Relaxed structures from a DFT study of interstitial H near the interface of amorphous HfO2 on monolayer WSe2

They can include metastable forms and reference structures, such as a clean host or a free molecule. Learned potentials proposed many of the starting structures, and made any amorphous part.

A periodic cell (H17Hf100O208Se64W32, net moment 1 μB), relaxed in HSE06+D3(BJ):
421
Lattice="13.1978 11.4296 0 -13.1978 11.4296 0 0 0 20.1295" pbc="T T T"
Se -4.55 6.42 1.542
Se 5.297 6.375 1.541
Se -2.867 3.528 1.555
Se 0.395 3.529 1.581
Se 3.659 3.506 1.603
Se -1.239 6.4 1.563
Se 2.026 6.408 1.593
Se -9.548 9.291 1.626
Se -6.195 9.284 1.576
Se -2.884 9.274 1.577
Se 0.388 9.268 1.593
Se 3.629 9.315 1.591
Se 7.016 9.284 1.611
Se 10.31 9.264 1.603
Se -11.173 12.097 1.626
Se -7.877 12.136 1.611
Se -4.529 12.118 1.558
Se -1.233 12.123 1.603
Se 2.032 12.107 1.64
Se 5.336 12.127 1.64
Se 8.658 12.101 1.578
Se 11.959 12.108 1.598
Se 3.664 14.937 1.632
Se -6.208 14.969 1.551
Se -2.865 14.968 1.572
Se 0.399 14.965 1.605
Se 6.979 14.959 1.555
Se -1.231 17.823 1.592
Se 2.027 17.832 1.62
Se 5.29 17.824 1.581
Se -4.537 17.866 1.573
Se 0.399 20.684 1.608
W 5.29 8.308 3.136
W -1.253 2.587 3.242
W -2.896 5.447 3.192
W 0.377 5.441 3.229
W 3.666 5.429 3.22
W -6.202 5.452 3.183
W -7.866 8.328 3.208
W -4.545 8.32 3.206
W -1.256 8.297 3.231
W 2.03 8.314 3.249
W -6.184 11.187 3.221
W -2.897 11.172 3.236
W -7.855 14.046 3.239
W -4.539 14.026 3.2
W 8.663 14.032 3.196
W -6.2 16.888 3.185
W -2.893 16.877 3.219
W 3.667 16.861 3.25
W -1.243 19.722 3.25
W 2.024 2.577 3.263
W 8.657 8.329 3.262
W -12.81 11.153 3.279
W -9.513 11.171 3.282
W 0.386 11.152 3.28
W 3.691 11.17 3.293
W 7.022 11.178 3.27
W 10.308 11.171 3.251
W -1.254 14.019 3.258
W 2.023 14.006 3.286
W 5.349 14.042 3.262
W 0.381 16.868 3.261
W 2.04 19.738 3.274
Se -4.552 6.399 4.83
Se 5.339 6.427 4.798
Se -6.17 15 4.84
Se 7.043 15.004 4.848
Se 5.35 17.84 4.824
Se 3.674 3.546 4.891
Se -2.91 3.564 4.865
Se 0.376 3.555 4.901
Se -1.273 6.391 4.881
Se 2.02 6.391 4.871
Se 0.38 9.235 4.914
Se 3.717 9.232 4.893
Se -9.486 9.253 4.916
Se -6.198 9.268 4.857
Se -2.907 9.257 4.882
Se 10.323 9.262 4.905
Se -11.164 12.112 4.935
Se -7.817 12.149 4.901
Se -4.544 12.138 4.877
Se -1.269 12.116 4.917
Se 2.031 12.1 4.945
Se 5.372 12.149 4.93
Se 11.94 12.128 4.918
Se 8.674 12.163 4.889
Se -2.92 14.982 4.88
Se 0.373 14.976 4.927
Se 3.676 14.97 4.913
Se -4.559 17.812 4.854
Se -1.27 17.82 4.91
Se 2.024 17.822 4.903
Se 0.389 20.674 4.927
Se 7.089 9.321 5.023
H 8.103 9.915 6.045
H 5.831 6.625 7.042
H 2.841 5.72 7.137
H -7.371 6.68 7.055
H 2.844 17.148 7.158
H -4.7 7.048 7.332
O -7.761 14.859 7.266
O 5.463 14.871 7.26
H -4.71 18.428 7.327
H 0.373 0.345 7.541
H 0.384 11.771 7.543
O 3.54 6.084 7.689
O 0.154 10.843 7.697
O 3.547 17.528 7.694
O 0.137 22.279 7.704
O 0.957 2.098 7.762
O -2.206 2.489 7.828
O 0.95 13.497 7.773
O -2.239 13.961 7.8
O -7.056 6.327 7.896
O 6.146 6.283 7.887
O -4.785 7.728 8.008
O 8.396 7.701 7.98
Hf -7.245 13.151 8.084
Hf 5.969 13.166 8.094
O -10.37 9.37 8.188
O 2.82 9.401 8.194
O -9.179 12.384 8.267
O 4.033 12.403 8.282
O -5.24 12.776 8.434
O -0.095 5.046 8.479
O 7.975 12.781 8.45
O -0.114 16.447 8.498
O 1.044 19.092 8.547
Hf -0.5 3.176 8.609
O 1.058 7.664 8.556
Hf -0.515 14.564 8.612
Hf 4.991 4.701 8.735
Hf 5.004 16.145 8.719
O -1.25 8.624 8.921
O -7.174 11.138 8.937
O 6.039 11.156 8.923
O -1.264 20.049 8.898
O -2.51 6.384 9.04
O -2.523 17.806 9.021
Hf 3.02 7.534 9.093
Hf 0.674 9.641 9.102
Hf -10.797 13.321 9.076
Hf 2.401 13.323 9.09
O 3.182 15.226 9.125
Hf 2.992 18.946 9.117
Hf 0.643 21.067 9.107
O 3.167 3.81 9.173
Hf -3.179 8.245 9.332
O -8.192 8.518 9.346
O 5.034 8.563 9.28
Hf -9.128 10.474 9.278
Hf 4.089 10.491 9.28
Hf 9.923 13.441 9.346
Hf -3.287 13.457 9.323
Hf -3.193 19.667 9.299
Hf -6.36 7.489 9.493
Hf 6.818 7.469 9.47
Hf -0.449 6.689 9.562
O -4.435 15.168 9.599
O 8.778 15.166 9.617
Hf -0.462 18.104 9.552
O -3.337 11.233 9.688
O 9.862 11.203 9.716
O -7.395 14.311 9.699
O 5.83 14.351 9.696
O 8.106 9.181 9.827
O -11.095 11.398 9.795
O 2.115 11.4 9.828
O -5.071 9.199 9.869
Hf -5.398 11.229 9.876
Hf 7.811 11.214 9.869
O 0.821 2.885 10.228
O 4.177 6.153 10.167
O -1.396 12.769 10.167
O 0.858 14.363 10.223
O -6.688 16.86 10.196
O 6.487 16.933 10.185
O 4.069 17.453 10.219
O -1.485 1.322 10.306
O -1.89 3.636 10.313
O -1.913 15.053 10.33
Hf -3.265 5.177 10.603
O 1.687 6.203 10.612
O 2.27 9.02 10.623
Hf -3.282 16.601 10.586
O 1.641 17.669 10.606
O 2.251 20.468 10.613
O -4.381 7.036 10.741
O -4.404 18.451 10.707
O -0.147 10.559 10.914
O -0.153 22.001 10.912
Hf 2.322 4.304 11.034
Hf 7.308 14.742 11.031
Hf -5.914 14.759 11.02
Hf 2.383 15.787 10.997
O -4.84 12.876 11.068
O 8.372 12.867 11.087
O -10.028 13.536 11.119
O 3.2 13.573 11.115
O -0.053 7.994 11.197
O -2.692 8.994 11.235
O -0.079 19.441 11.186
O -2.712 20.398 11.205
O -8.905 10.759 11.341
O 4.32 10.758 11.341
Hf -2.027 11.141 11.271
O -1.622 6.064 11.401
Hf 11.146 11.084 11.354
O -1.635 17.494 11.379
O -6.807 7.845 11.59
O 6.396 7.839 11.556
O -6.127 10.496 11.695
O 7.086 10.485 11.682
Hf -0.594 2.602 11.808
Hf 1.674 10.947 11.849
Hf -11.515 10.991 11.822
Hf -0.541 14.079 11.779
Hf 5.244 6.068 11.893
Hf 5.228 17.495 11.899
O -4.354 4.348 12.117
Hf 1.75 7.701 12.13
Hf 8.462 8.73 12.056
Hf -4.735 8.77 12.09
O -4.364 15.766 12.106
Hf 1.716 19.162 12.119
O -6.911 13.332 12.31
O 6.279 13.323 12.288
O 0.843 4.171 12.391
O 3.758 4.704 12.354
Hf -8.814 12.701 12.415
Hf 4.376 12.703 12.414
O 0.895 15.645 12.384
O 3.767 16.113 12.397
O 3.846 7.802 12.475
O -6.884 15.854 12.55
O 6.337 15.87 12.519
O 3.815 19.232 12.462
O 0.746 1.219 12.649
Hf -7.92 9.369 12.603
Hf 5.3 9.361 12.6
O -1.972 12.712 12.611
Hf -1.477 7.644 12.666
O 0.738 12.645 12.657
Hf -1.493 19.06 12.654
O 11.258 12.63 12.776
O -3.834 10.648 12.903
O 9.376 10.65 12.88
Hf -5.558 11.946 13.139
Hf 7.632 11.943 13.117
O 1.384 9.437 13.175
O 1.354 20.919 13.16
O -1.48 3.688 13.307
O -10.262 11.596 13.338
O 2.934 11.587 13.334
O -1.393 15.12 13.33
O 0.452 6.983 13.544
O -3.445 19.456 13.493
O -3.447 8.079 13.552
O -7.612 11.285 13.614
O 5.602 11.284 13.614
O 0.449 18.48 13.572
O -6.054 8.944 13.715
O 7.175 8.914 13.683
O -1.285 20.928 13.672
O -1.216 9.442 13.759
O -4.605 13.662 13.79
O 8.551 13.679 13.783
Hf -5.335 15.634 13.934
Hf 7.848 15.657 13.932
O -9.517 13.906 13.963
O 3.68 13.889 13.983
Hf -0.043 5.003 14.101
O -5.225 6.224 14.134
O 5.279 6.311 14.058
Hf 0.044 16.451 14.134
O -5.191 17.63 14.109
O -1.745 17.602 14.146
O 5.225 17.73 14.069
O -1.791 6.193 14.154
Hf -2.633 13.803 14.216
Hf -2.685 2.38 14.271
Hf 4.327 4.347 14.402
Hf -11.333 12.968 14.449
Hf 4.276 15.769 14.428
Hf 1.86 12.945 14.459
O 2.77 5.586 14.608
O -8.401 8.999 14.628
O 4.862 8.987 14.625
O 2.687 17.007 14.609
O 0.622 3.078 14.819
Hf -2.899 9.952 14.79
Hf 10.244 10.02 14.776
O 0.677 14.534 14.851
Hf -6.588 7.548 15.084
Hf 6.673 7.532 15.085
Hf 0.395 9.336 15.14
O -5.552 11.45 15.137
O 7.686 11.353 15.103
O -2.69 11.989 15.118
O -6.93 15.291 15.097
O 6.235 15.283 15.066
O -3.593 15.661 15.144
Hf 0.341 20.85 15.052
O -3.599 4.254 15.153
Hf -3.466 6.483 15.196
Hf -3.428 17.906 15.158
Hf 3.565 7.285 15.259
O 10.189 12.066 15.318
Hf 3.484 18.711 15.254
O -11.974 11.245 15.437
O 1.215 11.238 15.45
Hf 5.639 10.728 15.561
Hf -7.599 10.764 15.568
O 2.219 8.663 15.777
O 2.033 20.002 15.772
O -3.025 19.773 15.931
O -2.978 8.292 16.016
O -1.268 21.753 16.013
O -1.729 2.579 16.122
O -0.08 5.137 16.106
O -1.714 14.027 16.099
O -1.235 10.165 16.178
O -0.05 16.599 16.161
O -8.029 7.114 16.413
O 5.248 7.098 16.42
O -5.216 18.277 16.445
O 2.26 2.086 16.462
O 4.234 3.956 16.511
O -5.273 6.934 16.457
O 2.287 13.494 16.477
O 4.227 15.398 16.534
O -6.586 9.397 16.634
O 6.697 9.364 16.606
O 6.08 12.564 16.644
O -0.023 7.849 16.654
O -7.161 12.568 16.703
O -9.21 11.097 16.818
O 4.035 11.073 16.817
O -0.33 19.443 16.848
Hf 0.211 3.209 16.888
Hf 8.309 12.197 16.931
O -5.094 14.285 16.922
O 8.128 14.274 16.871
Hf 0.226 14.634 16.911
O -3.647 10.634 16.974
Hf -1.79 11.989 17.05
Hf -4.974 12.202 17.016
O -3.107 5.824 17.148
O 3.014 6.582 17.084
Hf -7.019 14.836 17.096
Hf 6.191 14.792 17.056
O -2.98 17.239 17.081
O 2.931 18.016 17.078
O 9.618 10.591 17.182
Hf 11.378 11.992 17.156
Hf -3.113 3.722 17.302
Hf -3.12 15.131 17.254
Hf -11.279 11.592 17.405
Hf 1.945 11.565 17.404
O 0.065 1.184 17.602
O 0.07 12.598 17.579
Hf -0.757 6.186 17.823
Hf 1.756 8.001 17.821
Hf 1.652 19.428 17.834
Hf -2.383 20.321 17.794
Hf -2.612 8.989 17.883
O -3.253 13.062 17.923
Hf -0.838 17.529 17.91
O 9.955 13.106 18.015
O 6.443 16.564 18.004
Hf 3.191 3.138 18.065
O -1.3 4.149 18.137
Hf 3.206 14.522 18.081
O -6.733 16.571 18.061
Hf 4.772 6.482 18.244
O -1.31 15.505 18.169
Hf 4.694 17.882 18.22
O 1.402 3.788 18.338
Hf -5.081 6.399 18.311
O 1.389 9.933 18.279
Hf -5.008 17.869 18.326
O 1.379 21.38 18.294
Hf 5.091 11.92 18.422
Hf -8.168 11.951 18.449
O 1.413 15.168 18.376
O 7.318 11.485 18.54
O 8.885 8.371 18.61
Hf -6.256 9.402 18.603
Hf 7.108 9.436 18.558
O -5.92 11.449 18.607
O -4.418 8.399 18.677
O 11.755 10.524 18.704
O -8.004 14.019 18.676
O 5.224 13.996 18.652
O -1.838 7.509 18.822
O -1.666 10.638 18.762
O 3.12 12.542 18.787
O -10.12 12.584 18.783
O 0.823 6.625 18.864
O -6.797 7.458 18.932
O 6.496 7.498 18.923
O -4.18 16.012 18.938
O 0.785 18.036 18.883
O -1.943 18.813 18.932
H -0.496 21.829 18.889
O -4.246 4.553 18.961
O 3.663 8.084 18.955
O 3.563 19.478 18.952
O 3.628 4.974 19.134
H -0.755 10.5 19.052
O 3.608 16.375 19.148
H 2.716 5.305 19.223
H -9.161 8.882 19.188
H 4.17 8.912 19.166
O -8.03 10.103 19.199
O 5.291 10.091 19.184
H 2.688 16.68 19.25
H -4.712 15.443 19.502
H 8.431 15.402 19.523

A periodic cell (H17Hf100O208Se64W32, charge -1), relaxed in HSE06+D3(BJ):
421
Lattice="13.1978 11.4296 0 -13.1978 11.4296 0 0 0 20.1295" pbc="T T T"
Se -4.53 6.412 1.549
Se -6.199 14.955 1.544
Se -4.531 17.842 1.537
Se -2.854 3.523 1.56
Se 0.409 3.526 1.587
Se 3.675 3.505 1.609
Se -1.22 6.388 1.579
Se 2.041 6.401 1.602
Se 5.31 6.393 1.568
Se -9.526 9.289 1.62
Se -6.171 9.275 1.576
Se -2.864 9.261 1.579
Se 0.412 9.252 1.602
Se 3.669 9.291 1.62
Se 7.027 9.278 1.569
Se 10.334 9.263 1.558
Se -11.155 12.094 1.622
Se -7.86 12.125 1.612
Se -4.516 12.103 1.556
Se -1.22 12.106 1.595
Se 2.042 12.095 1.629
Se 5.337 12.126 1.615
Se 8.68 12.105 1.553
Se 11.978 12.107 1.588
Se 3.677 14.935 1.617
Se -2.853 14.95 1.554
Se 0.413 14.954 1.589
Se 6.998 14.955 1.55
Se -1.216 17.811 1.568
Se 2.047 17.827 1.605
Se 5.311 17.821 1.577
Se 0.419 20.682 1.591
W -1.24 2.577 3.243
W -6.187 5.442 3.183
W -2.881 5.435 3.203
W 0.395 5.433 3.242
W 3.679 5.427 3.231
W -7.848 8.323 3.206
W -4.527 8.311 3.213
W -1.239 8.287 3.24
W 5.351 8.322 3.199
W 8.676 8.313 3.199
W -6.169 11.176 3.223
W -2.881 11.161 3.235
W 7.031 11.174 3.222
W 10.318 11.156 3.225
W -7.839 14.037 3.24
W -4.525 14.017 3.191
W -1.241 14.01 3.243
W 5.36 14.035 3.247
W 8.673 14.014 3.195
W -6.187 16.874 3.174
W -2.882 16.866 3.191
W 0.397 16.863 3.241
W 3.68 16.855 3.24
W -1.239 19.718 3.219
W 2.037 2.568 3.264
W 2.053 8.302 3.264
W -12.796 11.145 3.268
W 0.401 11.146 3.276
W -9.5 11.165 3.28
W 3.699 11.164 3.284
W 2.038 13.999 3.272
W 2.053 19.731 3.261
Se -4.541 6.388 4.835
Se 5.361 6.401 4.811
Se -6.15 14.992 4.836
Se 7.05 14.987 4.844
Se -4.539 17.823 4.825
Se 5.361 17.832 4.82
Se -2.902 3.543 4.87
Se 0.389 3.54 4.906
Se 3.687 3.534 4.892
Se -1.259 6.381 4.893
Se 2.037 6.383 4.888
Se -9.477 9.243 4.91
Se 0.397 9.233 4.919
Se 3.727 9.239 4.909
Se 10.314 9.245 4.87
Se -6.184 9.259 4.861
Se -2.891 9.25 4.888
Se 7.022 9.253 4.856
Se -11.155 12.1 4.933
Se -7.804 12.14 4.902
Se -4.527 12.133 4.874
Se -1.253 12.114 4.91
Se 2.045 12.1 4.939
Se 5.398 12.134 4.905
Se 8.676 12.124 4.874
Se 11.943 12.105 4.906
Se -2.904 14.982 4.864
Se 0.386 14.974 4.908
Se 3.69 14.962 4.902
Se -1.263 17.817 4.881
Se 2.034 17.815 4.891
Se 0.389 20.661 4.909
H -7.312 6.548 7.033
H 5.677 6.692 7.074
H 2.828 17.102 7.223
H 2.673 5.641 7.301
O -7.775 14.881 7.253
O 5.452 14.854 7.281
H -4.766 6.996 7.356
H -4.782 18.18 7.444
H 0.384 0.351 7.542
H 0.349 11.786 7.55
O 3.436 6.071 7.698
H 9.728 9.555 7.691
O 0.1 10.866 7.713
O 3.553 17.494 7.717
O 0.179 22.276 7.688
O 0.926 2.097 7.78
O 0.953 13.55 7.774
O -2.224 13.933 7.819
O -2.226 2.477 7.861
O -7.009 6.227 7.891
O 5.988 6.328 7.91
O -4.85 7.7 8.007
O 8.316 7.447 8.095
Hf 5.96 13.132 8.091
Hf -7.245 13.174 8.077
O -10.398 9.405 8.199
O 2.765 9.402 8.192
O -9.196 12.417 8.255
O 4.001 12.4 8.271
O -5.238 12.791 8.433
O 7.96 12.754 8.444
O -0.129 5.046 8.484
O -0.119 16.481 8.489
Hf -0.528 3.171 8.638
O 1.012 7.677 8.559
Hf -0.526 14.615 8.619
O 1.075 19.056 8.589
Hf 4.937 4.699 8.725
Hf 5.018 16.109 8.763
O -1.301 8.619 8.909
O 6.001 11.129 8.919
O -7.18 11.198 8.928
O -1.2 20.061 8.899
O -2.555 6.371 9.02
O -2.553 17.868 8.966
O 3.12 3.812 9.14
Hf 2.972 7.534 9.11
Hf 0.619 9.647 9.11
Hf -10.823 13.326 9.09
Hf 2.396 13.339 9.085
Hf 3.041 18.975 9.1
Hf -3.21 19.826 9.13
Hf 0.673 21.056 9.09
O -8.14 8.648 9.215
O 3.176 15.274 9.22
Hf -3.238 8.23 9.312
O 4.939 8.537 9.324
Hf -9.123 10.52 9.265
Hf 4.048 10.477 9.278
Hf -3.306 13.469 9.338
Hf 9.917 13.417 9.39
Hf 6.793 7.438 9.499
Hf -6.461 7.468 9.48
Hf -0.551 18.152 9.511
Hf -0.494 6.693 9.56
O 8.77 15.133 9.627
O -4.467 15.185 9.576
O -3.359 11.206 9.703
O -7.416 14.327 9.688
O 5.794 14.274 9.712
O -5.128 9.181 9.839
O 8.064 9.156 9.834
Hf 7.8 11.186 9.842
O 9.855 11.233 9.813
O -11.09 11.413 9.826
O 2.08 11.426 9.815
Hf -5.406 11.223 9.864
O 4.429 17.774 10.096
O 0.821 2.914 10.245
O 4.052 6.067 10.217
O 0.795 14.319 10.242
O 6.561 16.769 10.241
O -6.758 16.868 10.188
O -1.451 1.321 10.328
O -1.908 3.63 10.346
O -1.512 12.768 10.294
O -1.94 15.08 10.304
Hf -3.345 16.681 10.522
Hf -3.302 5.168 10.586
O 1.609 6.237 10.622
O 2.223 9.054 10.623
O 1.922 17.643 10.648
O 2.271 20.467 10.642
O -4.406 7.028 10.739
O -4.497 18.421 10.795
O -0.189 10.586 10.917
O -0.146 21.956 10.919
Hf 2.329 4.352 11.019
Hf -5.928 14.763 11.01
Hf 7.267 14.76 11.036
O -4.841 12.881 11.069
O 8.314 12.86 11.082
O -10.015 13.581 11.116
O 3.148 13.558 11.136
Hf 2.296 15.694 11.082
O -0.106 8.027 11.193
O -2.738 8.983 11.215
O -0.034 19.349 11.175
O -2.72 20.404 11.18
O -8.872 10.768 11.331
O 4.296 10.764 11.337
Hf -2.09 11.101 11.338
O -1.69 17.505 11.349
O -1.657 6.075 11.382
Hf 11.156 11.066 11.38
O 6.319 7.835 11.573
O -6.805 7.855 11.57
O -6.117 10.496 11.69
O 7.075 10.478 11.675
Hf -0.577 2.608 11.826
Hf -11.529 10.944 11.831
Hf 1.634 11.002 11.831
Hf -0.646 14.059 11.797
Hf 5.192 6.06 11.904
Hf 5.279 17.498 11.913
Hf 8.455 8.708 12.03
O -4.379 4.35 12.116
Hf 1.695 7.739 12.125
Hf -4.758 8.743 12.061
O -4.389 15.772 12.075
Hf 1.759 19.118 12.124
O -6.926 13.327 12.283
O 6.258 13.335 12.325
O 3.786 16.155 12.32
O 0.851 4.202 12.398
O 3.726 4.691 12.397
Hf -8.826 12.702 12.396
Hf 4.371 12.684 12.405
O 0.796 15.647 12.397
O 3.777 7.804 12.499
O -6.909 15.858 12.539
O 3.843 19.245 12.502
Hf -7.918 9.372 12.616
Hf 5.27 9.357 12.6
O 6.3 15.842 12.607
Hf -1.502 19.064 12.618
O 0.752 1.211 12.659
Hf -1.517 7.642 12.656
O 0.718 12.679 12.659
O -1.967 12.648 12.76
O 11.275 12.623 12.797
O -3.829 10.667 12.887
O 9.383 10.665 12.888
Hf 7.627 11.941 13.095
Hf -5.571 11.954 13.118
O 1.325 9.493 13.168
O 1.361 20.88 13.178
O -1.451 3.68 13.345
O -10.26 11.582 13.324
O 2.911 11.601 13.331
O -1.484 15.12 13.336
O -3.464 8.065 13.522
O -3.446 19.5 13.508
O 0.431 7.025 13.564
O -7.601 11.294 13.621
O 5.583 11.277 13.607
O 0.445 18.432 13.555
O -6.055 8.926 13.696
O 7.141 8.914 13.675
O -1.286 9.491 13.696
O -1.264 20.925 13.654
O -4.652 13.681 13.785
O 8.571 13.668 13.778
O 3.672 13.915 13.948
Hf 7.883 15.645 13.947
Hf -5.342 15.669 13.902
O -9.508 13.886 13.976
Hf -0.012 5.012 14.123
O -5.194 6.217 14.125
O -1.779 6.183 14.144
O 5.238 6.309 14.062
Hf -0.05 16.452 14.129
O -1.79 17.625 14.124
O -5.21 17.661 14.098
O 5.28 17.757 14.069
Hf -2.67 2.358 14.278
Hf -2.695 13.808 14.273
Hf 4.312 4.333 14.419
Hf -11.322 12.952 14.448
Hf 1.857 12.979 14.446
Hf 4.369 15.764 14.389
O 2.735 5.561 14.64
O -8.377 9.004 14.65
O 4.815 8.992 14.633
O 2.795 16.991 14.605
Hf 10.266 10.006 14.743
O 0.666 3.095 14.838
Hf -2.954 10.013 14.778
O 0.643 14.545 14.841
Hf -6.539 7.545 15.101
Hf 6.634 7.544 15.078
Hf 0.343 9.416 15.073
O -5.51 11.358 15.109
O 7.668 11.363 15.101
O -6.928 15.307 15.085
O 6.294 15.305 15.115
O -3.609 15.683 15.143
Hf 0.359 20.828 15.064
O -3.583 4.236 15.167
Hf -3.44 6.488 15.185
Hf -3.458 17.93 15.163
Hf 3.51 7.275 15.252
O -2.999 12.065 15.325
O 10.174 12.054 15.345
Hf 3.538 18.702 15.259
O -11.948 11.228 15.444
O 1.224 11.251 15.438
Hf -7.557 10.739 15.564
Hf 5.635 10.74 15.554
O 2.054 8.574 15.764
O 2.067 19.987 15.766
O -3.023 19.784 15.943
O -3.021 8.346 15.956
O -1.272 10.317 16.032
O -1.264 21.755 15.998
O -1.697 2.564 16.121
O -0.065 5.165 16.146
O -1.716 14.019 16.115
O -0.076 16.611 16.146
O -7.977 7.098 16.424
O 5.2 7.098 16.409
O -5.244 18.299 16.436
O 2.285 2.071 16.471
O 4.247 3.942 16.52
O -5.23 6.861 16.461
O 2.28 13.51 16.457
O 4.263 15.368 16.503
O -6.507 9.36 16.607
O 6.675 9.36 16.598
O 6.076 12.565 16.65
O -7.111 12.564 16.654
O -0.294 8.009 16.827
O -9.165 11.079 16.819
O 4.02 11.08 16.809
O -0.285 19.438 16.817
Hf 0.241 3.202 16.9
Hf -4.885 12.197 16.94
Hf 8.315 12.191 16.928
O -5.056 14.275 16.892
O 8.145 14.266 16.9
Hf 0.228 14.648 16.903
O -2.996 5.82 17.11
O 2.966 6.604 17.093
Hf -6.988 14.819 17.074
Hf 6.217 14.818 17.096
O -3.011 17.259 17.093
O 2.983 18.021 17.093
O -3.585 10.599 17.202
O 9.613 10.601 17.243
Hf -1.803 11.999 17.157
Hf 11.397 11.983 17.162
Hf -3.095 3.703 17.288
Hf -3.108 15.15 17.277
Hf -11.241 11.584 17.407
Hf 1.953 11.591 17.396
O 0.091 1.175 17.6
O 0.083 12.623 17.595
Hf 1.686 8.011 17.829
Hf -2.403 8.908 17.815
Hf 1.696 19.432 17.824
Hf -2.428 20.336 17.813
Hf -0.814 6.123 17.897
Hf -0.819 17.566 17.898
O -3.228 13.109 18.01
O 9.979 13.107 18.014
O -6.746 16.572 18.038
Hf 3.224 3.111 18.075
Hf 3.224 14.549 18.055
O 6.463 16.571 18.061
O -1.285 4.095 18.17
Hf 4.739 6.491 18.234
O -1.297 15.537 18.168
Hf 4.753 17.917 18.245
Hf -5.02 6.429 18.337
O 1.386 9.96 18.287
O 1.435 15.208 18.342
Hf -5.04 17.859 18.314
O 1.398 21.377 18.294
O 1.433 3.764 18.354
Hf -8.099 11.931 18.426
Hf 5.091 11.932 18.417
O -5.88 11.48 18.549
O 7.306 11.48 18.539
O -4.322 8.368 18.631
O 8.859 8.361 18.621
Hf -6.106 9.432 18.562
Hf 7.08 9.435 18.554
O -1.433 10.535 18.711
O 11.788 10.508 18.695
O -7.96 14.004 18.66
O 5.228 14.002 18.667
O -10.069 12.561 18.784
O 3.119 12.57 18.771
O -4.189 4.57 18.947
O 0.806 6.62 18.874
O -1.916 7.402 18.931
O -6.722 7.495 18.927
O 6.461 7.495 18.912
O 3.605 8.092 18.946
H -0.484 10.403 18.882
O -4.201 16.009 18.939
O 0.805 18.05 18.872
O -1.927 18.833 18.93
O 3.615 19.518 18.946
H -0.46 21.795 18.852
O 3.638 4.966 19.133
O 3.646 16.39 19.134
H 2.719 5.276 19.221
H -9.083 8.916 19.163
H 4.109 8.919 19.161
O -7.92 10.092 19.174
O 5.266 10.094 19.168
H 2.728 16.702 19.223
H -4.722 15.431 19.504
H 8.489 15.422 19.514
